Relaxed point defects in LiInS2 (I-42d)

Each is one defect in a periodic cell, named by the atoms that it adds and removes. Nearby atoms may have rearranged, and its site needn't be the most stable one. Unless it was free, the lattice is the bulk crystal's, which may come from another functional.

Cd in place of one In atom (CdIn11Li12S24, charge +1), loosely relaxed in HSE06:
48
Lattice="2.8329 -8.4987 -5.597 2.8329 8.4987 -5.597 8.4987 -2.8329 5.597" pbc="T T T"
Li 5.67 -2.903 -8.56
S 7.202 -1.651 -7.226
S 4.086 1.569 -7.171
S 4.283 -4.156 -6.98
Cd 5.629 -0.074 -6.389
Li 8.511 -2.903 -5.7
In 5.571 -5.576 -5.44
S 9.773 -1.404 -4.331
S 4.236 4.139 -4.306
S 7.126 -4.165 -4.159
S 12.729 -4.241 -4.233
S 4.18 -7.111 -4.138
S 4.877 -0.701 -3.869
S 6.419 0.718 -3.9
In 5.735 -8.567 -2.888
Li 2.791 -5.634 -2.856
In 11.23 -2.782 -2.919
Li 8.482 -5.641 -2.778
Li 8.517 -0.114 -2.763
In 11.326 2.789 -2.772
Li 8.516 5.645 -2.794
In 5.463 2.778 -2.689
In 5.88 -2.715 -2.645
Li 2.829 0.102 -2.598
S 4.27 -4.196 -1.524
S 7.079 4.176 -1.503
S 9.921 -9.949 -1.389
S 7.059 -7.074 -1.44
S 9.907 -4.228 -1.411
S 1.423 -1.421 -1.393
S 9.876 1.338 -1.428
S 7.226 -1.327 -1.188
S 4.162 1.418 -1.156
Li 11.156 -5.776 -0.203
Li 5.828 -5.476 -0.236
In 8.485 -8.495 -0.024
In 2.865 -2.85 0.003
Li 11.26 -0.059 -0.028
In 8.478 2.793 -0.014
Li 11.331 5.652 -0.005
In 8.598 -2.851 0.146
Li 5.714 0.047 0.075
S 4.378 -1.464 1.338
S 9.94 -7.053 1.351
S 7.056 -4.28 1.419
S 10.02 -1.408 1.522
S 7.066 1.443 1.471
In 8.516 0.019 2.853

Cd in place of one In atom (CdIn11Li12S24, atomic moments summing to 0.7 μB), loosely relaxed in HSE06:
48
Lattice="2.8329 -8.4987 -5.597 2.8329 8.4987 -5.597 8.4987 -2.8329 5.597" pbc="T T T"
Li 5.649 -2.853 -8.422
S 7.051 -1.462 -7.081
S 4.259 1.457 -7.071
S 4.238 -4.225 -7.016
In 5.667 -5.662 -5.612
Li 8.44 -2.81 -5.599
In 11.311 -0.004 -5.611
Li 2.855 2.786 -5.584
Li 8.513 2.808 -5.584
In 5.671 5.641 -5.6
Cd 5.658 -0.014 -5.519
S 4.216 -7.088 -4.221
S 7.097 -4.243 -4.202
S 12.767 -4.247 -4.211
S 4.157 -1.465 -4.179
S 9.846 -1.41 -4.22
S 7.16 1.448 -4.179
S 4.228 4.217 -4.199
In 5.663 -8.516 -2.83
Li 2.844 -5.667 -2.822
Li 8.488 -5.672 -2.814
In 5.62 -2.831 -2.802
In 11.309 -2.826 -2.817
Li 2.834 -0.037 -2.784
Li 8.482 -0.004 -2.788
In 5.698 2.808 -2.793
In 11.334 2.822 -2.799
Li 8.49 5.655 -2.802
S 9.902 -9.955 -1.405
S 7.072 -7.059 -1.429
S 4.253 -4.318 -1.385
S 9.906 -4.286 -1.421
S 1.403 -1.402 -1.381
S 7.073 -1.403 -1.407
S 4.248 1.381 -1.407
S 9.923 1.365 -1.391
S 7.062 4.308 -1.38
Li 11.33 -5.67 -0.005
In 8.493 -2.844 -0.005
Li 5.661 -0.008 -0.02
In 8.485 2.83 -0.003
Li 11.319 5.664 -0.003
S 9.932 -7.091 1.379
S 7.052 -4.257 1.402
S 4.297 -1.431 1.376
S 9.951 -1.439 1.398
S 7.042 1.404 1.387
In 8.492 -0.017 2.788

Cd in place of one In atom (CdIn11Li12S24, charge -1), relaxed in HSE06:
48
Lattice="2.8329 -8.4987 -5.597 2.8329 8.4987 -5.597 8.4987 -2.8329 5.597" pbc="T T T"
Li 5.684 -2.828 -8.416
In 8.475 -0.048 -8.399
Li 5.648 2.817 -8.409
S 4.247 -4.216 -7.011
S 7.092 -1.495 -7.048
S 4.224 1.503 -7.031
In 5.682 -5.659 -5.61
Li 2.842 -2.813 -5.599
Li 8.454 -2.82 -5.631
Li 14.154 -2.83 -5.592
Cd 5.666 0.004 -5.605
In 11.294 -0.001 -5.6
Li 2.848 2.809 -5.611
Li 8.499 2.8 -5.591
In 5.673 5.64 -5.606
S 4.231 -7.08 -4.219
S 7.107 -4.241 -4.195
S 12.769 -4.241 -4.195
S 4.165 -1.439 -4.179
S 9.848 -1.426 -4.222
S 7.175 1.43 -4.176
S 4.225 4.231 -4.206
Li 8.495 -5.663 -2.815
In 5.617 -2.815 -2.821
In 11.346 -2.778 -2.789
Li 2.845 -0.03 -2.798
Li 8.489 0.01 -2.804
In 5.717 2.812 -2.836
In 11.332 2.816 -2.798
S 9.902 -9.944 -1.404
S 7.079 -7.058 -1.44
S 4.257 -4.314 -1.397
S 9.92 -4.277 -1.427
S 1.4 -1.395 -1.385
S 7.085 -1.402 -1.411
S 4.259 1.396 -1.419
S 9.918 1.382 -1.381
S 7.072 4.303 -1.393
In 8.503 -2.846 -0.012
Li 5.673 0 -0.038
In 8.494 2.854 -0.011
S 9.938 -7.08 1.368
S 7.056 -4.254 1.398
S 4.299 -1.414 1.358
S 9.948 -1.431 1.401
S 7.048 1.416 1.384
Li 5.653 -2.834 2.782
In 8.496 -0.004 2.79
